Relaxed structures: R-3m PdCoO2(0001) on P63/mmc SrAgP(0001)

9 cells of PdCoO2(0001) on 4 of SrAgP(0001), with [11-20] along [11-20]; the film is strained by +4.0% and +4.0% in the plane and −1.3% along its normal. The learned potential PET-MAD placed the film on the substrate, for up to three pairs of terminations. DFT then relaxed up to 6 Å on each side of the interface, with the rest of the substrate held and the rest of the film rigid, and the same atoms of each slab alone.

The interface (24 Ag, 18 Co, 36 O, 24 P, 18 Pd and 24 Sr atoms), relaxed in r2SCAN+rVV10:
144
Lattice="-8.7879 0 0 4.394 -7.6106 0 0 0 50.4" pbc="T T F"
Ag 0.385 -4.852 7.48
Ag -1.812 -1.047 7.48
P 2.133 -6.38 8.099
P -0.064 -2.574 8.099
Sr 2.095 -3.865 9.788
Sr -0.101 -0.06 9.788
Sr 0.096 -7.555 9.883
Sr -2.101 -3.749 9.883
Ag -2.211 -6.35 11.809
P -4.377 -5.064 11.848
Ag -4.408 -2.545 11.809
P -6.574 -1.258 11.848
Ag 2.224 -6.329 11.893
P -0.011 -5.08 11.946
Ag 0.027 -2.523 11.893
P -2.208 -1.274 11.946
Sr -2.197 -3.805 13.933
Sr 2.197 -3.805 13.933
Sr -4.394 0 13.933
Sr 0 0 13.933
P -2.197 -6.342 15.996
P 2.197 -6.342 15.996
Ag -4.394 -5.074 15.996
Ag 0 -5.074 15.996
P -4.394 -2.537 15.996
P 0 -2.537 15.996
Ag -6.591 -1.268 15.996
Ag -2.197 -1.268 15.996
Sr -2.197 -3.805 18.059
Sr 2.197 -3.805 18.059
Sr -4.394 0 18.059
Sr 0 0 18.059
Ag -2.197 -6.342 20.122
Ag 2.197 -6.342 20.122
P -4.394 -5.074 20.122
P 0 -5.074 20.122
Ag -4.394 -2.537 20.122
Ag 0 -2.537 20.122
P -6.591 -1.268 20.122
P -2.197 -1.268 20.122
Sr -2.197 -3.805 22.185
Sr 2.197 -3.805 22.185
Sr -4.394 0 22.185
Sr 0 0 22.185
P -2.197 -6.342 24.247
P 2.197 -6.342 24.247
Ag -4.394 -5.074 24.247
Ag 0 -5.074 24.247
P -4.394 -2.537 24.247
P 0 -2.537 24.247
Ag -6.591 -1.268 24.247
Ag -2.197 -1.268 24.247
Sr -2.197 -3.805 26.31
Sr 2.197 -3.805 26.31
Sr -4.394 0 26.31
Sr 0 0 26.31
P -2.202 -1.26 28.227
P 0.045 -5.065 28.288
Ag -2.264 -6.402 28.395
P -4.364 -5.044 28.368
Ag -0.007 -2.479 28.397
P -6.581 -1.273 28.405
Ag 2.309 -6.332 28.47
Ag -4.381 -2.531 28.525
Sr 0.043 -7.473 30.259
Sr -2.1 -4.011 30.315
Sr 2.082 -3.677 30.507
Ag -4.417 -5.768 30.899
Ag -7.109 -0.493 30.922
Sr -1.235 -0.86 31.169
P -4.17 -2.461 31.693
P -0.16 -5.213 32.25
Pd -2.159 -6.249 32.986
Pd -4.078 -4.079 33.242
Pd -5.487 -1.52 33.232
Pd 0.685 -6.867 33.348
Pd 3.49 -6.505 33.281
Pd 1.693 -4.325 33.314
Pd -0.918 -3.516 33.341
Pd 0.656 -1.262 33.275
Pd -2.803 -1.718 33.376
O -2.53 -6.526 35.342
O 0.391 -6.551 35.436
O 3.306 -6.56 35.407
O -4.018 -4.043 35.379
O -1.072 -3.986 35.423
O 1.852 -4.006 35.424
O -5.507 -1.457 35.376
O -2.531 -1.468 35.409
O 0.369 -1.462 35.399
Co -4.004 -5.707 36.303
Co -1.088 -5.701 36.307
Co 1.85 -5.698 36.335
Co -5.48 -3.162 36.308
Co -2.548 -3.169 36.317
Co 0.385 -3.156 36.332
Co -6.946 -0.611 36.3
Co -4.021 -0.625 36.322
Co -1.075 -0.622 36.328
O -4.006 -7.386 37.225
O -1.09 -7.387 37.222
O 1.842 -7.396 37.236
O -5.468 -4.852 37.23
O -2.547 -4.858 37.221
O 0.379 -4.852 37.237
O -6.935 -2.304 37.228
O -4.019 -2.323 37.221
O -1.086 -2.319 37.235
Pd -4.012 -7.387 39.214
Pd -1.082 -7.387 39.214
Pd 1.847 -7.387 39.214
Pd -5.476 -4.85 39.214
Pd -2.547 -4.85 39.214
Pd 0.382 -4.85 39.214
Pd -6.941 -2.313 39.214
Pd -4.012 -2.313 39.214
Pd -1.082 -2.313 39.214
O -4.009 -7.382 41.184
O -1.08 -7.382 41.184
O 1.85 -7.382 41.184
O -5.474 -4.845 41.184
O -2.544 -4.845 41.184
O 0.385 -4.845 41.184
O -6.938 -2.308 41.184
O -4.009 -2.308 41.184
O -1.08 -2.308 41.184
Co -2.546 -6.537 42.124
Co 0.383 -6.537 42.124
Co 3.312 -6.537 42.124
Co -4.011 -4 42.124
Co -1.081 -4 42.124
Co 1.848 -4 42.124
Co -5.476 -1.463 42.124
Co -2.546 -1.463 42.124
Co 0.383 -1.463 42.124
O -4.011 -5.692 42.949
O -1.082 -5.692 42.949
O 1.847 -5.692 42.949
O -5.476 -3.155 42.949
O -2.547 -3.155 42.949
O 0.383 -3.155 42.949
O -6.941 -0.618 42.949
O -4.011 -0.618 42.949
O -1.082 -0.618 42.949

The strained slab of R-3m PdCoO2(0001) alone (18 Co, 36 O and 18 Pd atoms), relaxed in r2SCAN+rVV10:
72
Lattice="-8.7879 0 0 4.394 -7.6106 0 0 0 23.04" pbc="T T F"
Pd -2.484 -6.506 6.731
Pd 0.446 -6.506 6.731
Pd 3.375 -6.506 6.731
Pd -3.948 -3.97 6.731
Pd -1.019 -3.97 6.731
Pd 1.91 -3.97 6.731
Pd -5.413 -1.433 6.731
Pd -2.483 -1.433 6.731
Pd 0.446 -1.433 6.731
O -2.496 -6.51 8.753
O 0.434 -6.51 8.753
O 3.363 -6.51 8.754
O -3.96 -3.974 8.753
O -1.031 -3.974 8.754
O 1.898 -3.974 8.753
O -5.425 -1.437 8.754
O -2.496 -1.437 8.754
O 0.433 -1.437 8.753
Co -3.961 -5.665 9.667
Co -1.031 -5.665 9.667
Co 1.898 -5.665 9.667
Co -5.425 -3.128 9.667
Co -2.496 -3.128 9.667
Co 0.434 -3.128 9.667
Co -6.89 -0.591 9.667
Co -3.96 -0.591 9.667
Co -1.031 -0.591 9.667
O -3.96 -7.357 10.583
O -1.03 -7.357 10.583
O 1.899 -7.357 10.583
O -5.424 -4.82 10.583
O -2.495 -4.82 10.583
O 0.434 -4.82 10.583
O -6.889 -2.283 10.583
O -3.96 -2.283 10.583
O -1.03 -2.283 10.583
Pd -3.957 -7.356 12.578
Pd -1.028 -7.356 12.578
Pd 1.901 -7.356 12.578
Pd -5.422 -4.819 12.578
Pd -2.493 -4.819 12.578
Pd 0.436 -4.819 12.578
Pd -6.887 -2.282 12.578
Pd -3.957 -2.282 12.578
Pd -1.028 -2.282 12.578
O -3.955 -7.351 14.548
O -1.026 -7.351 14.548
O 1.904 -7.351 14.548
O -5.419 -4.814 14.548
O -2.49 -4.814 14.548
O 0.439 -4.814 14.548
O -6.884 -2.278 14.548
O -3.955 -2.278 14.548
O -1.025 -2.278 14.548
Co -2.492 -6.506 15.489
Co 0.437 -6.506 15.489
Co 3.367 -6.506 15.489
Co -3.957 -3.97 15.489
Co -1.027 -3.97 15.489
Co 1.902 -3.97 15.489
Co -5.421 -1.433 15.489
Co -2.492 -1.433 15.489
Co 0.437 -1.433 15.489
O -3.957 -5.661 16.313
O -1.028 -5.661 16.313
O 1.901 -5.661 16.313
O -5.422 -3.124 16.313
O -2.493 -3.124 16.313
O 0.437 -3.124 16.313
O -6.886 -0.588 16.313
O -3.957 -0.588 16.313
O -1.028 -0.588 16.313

The interface (24 Ag, 18 Co, 36 O, 24 P, 18 Pd and 24 Sr atoms), relaxed in r2SCAN+rVV10:
144
Lattice="-8.7879 0 0 4.394 -7.6106 0 0 0 50.4" pbc="T T F"
Sr -4.307 -7.558 7.247
Sr -6.504 -3.753 7.247
Ag -0.117 -5.142 8.7
Ag -2.314 -1.337 8.7
P 2.198 -6.341 8.773
P 0.001 -2.536 8.773
Ag -4.31 -5.025 8.988
Ag -6.507 -1.219 8.988
P -2.231 -6.36 9.135
P -4.428 -2.555 9.135
Sr 0.043 -7.587 10.937
Sr -2.154 -3.782 10.937
Sr 2.164 -3.825 10.998
Sr -0.033 -0.02 10.998
Ag -2.197 -6.342 13.025
Ag 2.197 -6.342 13.025
P -4.394 -5.074 13.025
P 0 -5.074 13.025
Ag -4.394 -2.537 13.025
Ag 0 -2.537 13.025
P -6.591 -1.268 13.025
P -2.197 -1.268 13.025
Sr -2.197 -3.805 15.088
Sr 2.197 -3.805 15.088
Sr -4.394 0 15.088
Sr 0 0 15.088
P -2.197 -6.342 17.151
P 2.197 -6.342 17.151
Ag -4.394 -5.074 17.151
Ag 0 -5.074 17.151
P -4.394 -2.537 17.151
P 0 -2.537 17.151
Ag -6.591 -1.268 17.151
Ag -2.197 -1.268 17.151
Sr -2.197 -3.805 19.214
Sr 2.197 -3.805 19.214
Sr -4.394 0 19.214
Sr 0 0 19.214
Ag -2.197 -6.342 21.277
Ag 2.197 -6.342 21.277
P -4.394 -5.074 21.277
P 0 -5.074 21.277
Ag -4.394 -2.537 21.277
Ag 0 -2.537 21.277
P -6.591 -1.268 21.277
P -2.197 -1.268 21.277
Sr -2.197 -3.805 23.34
Sr 2.197 -3.805 23.34
Sr -4.394 0 23.34
Sr 0 0 23.34
P -2.197 -6.342 25.402
P 2.197 -6.342 25.402
Ag -4.394 -5.074 25.402
Ag 0 -5.074 25.402
P -4.394 -2.537 25.402
P 0 -2.537 25.402
Ag -6.591 -1.268 25.402
Ag -2.197 -1.268 25.402
Sr 0.052 -7.582 27.547
Sr -2.159 -3.786 27.542
Sr 4.353 -7.609 27.562
Sr 2.175 -3.844 27.567
P -4.374 -5.057 29.347
P -6.541 -1.237 29.265
P -0.018 -5.079 29.505
P -2.219 -1.264 29.507
Ag -2.26 -6.334 29.588
Ag -4.418 -2.587 29.587
Ag 0.112 -2.46 29.713
Ag 2.26 -6.3 29.88
Sr -4.712 -0.179 31.726
Sr -1.958 -3.663 31.79
O -1.833 -6.995 33.53
O 1.051 -6.999 33.545
O 3.983 -6.995 33.545
O -3.336 -4.459 33.542
O -0.419 -4.456 33.521
O 2.521 -4.464 33.545
O -4.782 -1.888 33.529
O -1.875 -1.934 33.521
O 1.049 -1.928 33.532
Co -4.816 -5.313 34.429
Co 1.073 -5.292 34.433
Co -6.277 -2.772 34.423
Co -7.74 -0.238 34.424
Co -1.854 -0.223 34.433
Co -1.869 -5.309 34.476
Co -3.34 -2.761 34.475
Co -0.392 -2.758 34.453
Co -4.795 -0.226 34.528
O 2.522 -6.15 35.35
O -3.336 -6.157 35.356
O -0.401 -6.133 35.382
O -4.808 -3.608 35.355
O -1.875 -3.614 35.372
O 1.067 -3.611 35.351
O -6.276 -1.081 35.365
O -3.319 -1.078 35.382
O -0.4 -1.069 35.351
Pd -3.333 -6.153 37.328
Pd -0.402 -6.136 37.342
Pd 2.529 -6.148 37.329
Pd -4.802 -3.609 37.328
Pd -1.872 -3.614 37.337
Pd 1.071 -3.611 37.329
Pd -6.272 -1.08 37.334
Pd -3.321 -1.081 37.342
Pd -0.398 -1.068 37.329
O -3.33 -6.148 39.331
O -0.401 -6.148 39.331
O 2.528 -6.148 39.331
O -4.795 -3.611 39.331
O -1.866 -3.611 39.331
O 1.063 -3.611 39.331
O -6.26 -1.074 39.331
O -3.33 -1.074 39.331
O -0.401 -1.074 39.331
Co -1.866 -6.994 40.243
Co 1.064 -6.994 40.243
Co 3.993 -6.994 40.243
Co -3.33 -4.457 40.243
Co -0.401 -4.457 40.243
Co 2.528 -4.457 40.243
Co -4.795 -1.92 40.243
Co -1.866 -1.92 40.243
Co 1.064 -1.92 40.243
O -4.796 -5.302 41.143
O -1.866 -5.302 41.143
O 1.063 -5.302 41.143
O -6.26 -2.765 41.143
O -3.331 -2.765 41.143
O -0.402 -2.765 41.143
O -7.725 -0.228 41.143
O -4.796 -0.228 41.143
O -1.866 -0.228 41.143
Pd -4.801 -5.286 43.178
Pd -1.872 -5.286 43.178
Pd 1.058 -5.286 43.178
Pd -6.266 -2.749 43.178
Pd -3.336 -2.749 43.178
Pd -0.407 -2.749 43.178
Pd -7.73 -0.212 43.178
Pd -4.801 -0.212 43.178
Pd -1.872 -0.212 43.178

The strained slab of R-3m PdCoO2(0001) alone (18 Co, 36 O and 18 Pd atoms), relaxed in r2SCAN+rVV10:
72
Lattice="-8.7879 0 0 4.394 -7.6106 0 0 0 23.04" pbc="T T F"
O -1.857 -6.988 6.726
O 1.072 -6.988 6.726
O 4.001 -6.988 6.725
O -3.322 -4.451 6.726
O -0.393 -4.451 6.725
O 2.537 -4.451 6.726
O -4.787 -1.914 6.725
O -1.857 -1.915 6.726
O 1.072 -1.915 6.726
Co -4.788 -5.297 7.57
Co -1.858 -5.296 7.57
Co 1.071 -5.296 7.57
Co -6.252 -2.759 7.57
Co -3.323 -2.759 7.57
Co -0.394 -2.76 7.57
Co -7.717 -0.223 7.57
Co -4.788 -0.223 7.57
Co -1.858 -0.223 7.57
O -3.323 -6.142 8.5
O -0.393 -6.142 8.5
O 2.536 -6.142 8.5
O -4.787 -3.606 8.5
O -1.858 -3.605 8.5
O 1.071 -3.605 8.5
O -6.252 -1.068 8.5
O -3.323 -1.068 8.5
O -0.393 -1.069 8.5
Pd -3.322 -6.144 10.471
Pd -0.393 -6.144 10.471
Pd 2.536 -6.144 10.471
Pd -4.787 -3.607 10.471
Pd -1.858 -3.607 10.471
Pd 1.071 -3.607 10.471
Pd -6.252 -1.07 10.471
Pd -3.322 -1.07 10.471
Pd -0.393 -1.07 10.471
O -3.323 -6.146 12.467
O -0.394 -6.146 12.467
O 2.536 -6.146 12.467
O -4.787 -3.609 12.467
O -1.858 -3.609 12.467
O 1.071 -3.609 12.467
O -6.252 -1.072 12.467
O -3.323 -1.072 12.467
O -0.393 -1.072 12.467
Co -1.858 -6.992 13.38
Co 1.071 -6.992 13.38
Co 4 -6.992 13.38
Co -3.323 -4.455 13.38
Co -0.394 -4.455 13.38
Co 2.536 -4.455 13.38
Co -4.787 -1.918 13.38
Co -1.858 -1.918 13.38
Co 1.071 -1.918 13.38
O -4.788 -5.3 14.279
O -1.859 -5.3 14.279
O 1.071 -5.3 14.279
O -6.253 -2.763 14.279
O -3.323 -2.763 14.279
O -0.394 -2.763 14.279
O -7.717 -0.226 14.279
O -4.788 -0.226 14.279
O -1.859 -0.226 14.279
Pd -4.793 -5.284 16.314
Pd -1.864 -5.284 16.314
Pd 1.065 -5.284 16.314
Pd -6.258 -2.747 16.314
Pd -3.329 -2.747 16.314
Pd -0.399 -2.747 16.314
Pd -7.723 -0.21 16.314
Pd -4.793 -0.21 16.314
Pd -1.864 -0.21 16.314
